Relaxed crystal structures

CeFeO3 (Pnma), relaxed in r2SCANh:
{"group": "Pbnm", "cell": {"a": 5.485, "b": 5.59, "c": 7.79}, "sites": [["Ce", "4c", 0.9906, 0.0459, 0.25], ["Fe", "4b", 0, 0.5, 0], ["O", "4c", 0.0831, 0.479, 0.25], ["O", "8d", 0.7085, 0.2914, 0.0438]]}

FeAmO3 (Pnma), relaxed in r2SCAN+U:
{"group": "Pbnm", "cell": {"a": 5.455, "b": 5.565, "c": 7.787}, "sites": [["Am", "4c", 0.9965, 0.0432, 0.25], ["Fe", "4b", 0, 0.5, 0], ["O", "4c", 0.0783, 0.477, 0.25], ["O", "8d", 0.6912, 0.3087, 0.0379]]}

FeCmO3 (Pnma), relaxed in r2SCAN+U:
{"group": "Pbnm", "cell": {"a": 5.42, "b": 5.629, "c": 7.763}, "sites": [["Cm", "4c", 0.9854, 0.0571, 0.25], ["Fe", "4b", 0, 0.5, 0], ["O", "4c", 0.095, 0.4718, 0.25], ["O", "8d", 0.7023, 0.2968, 0.05]]}
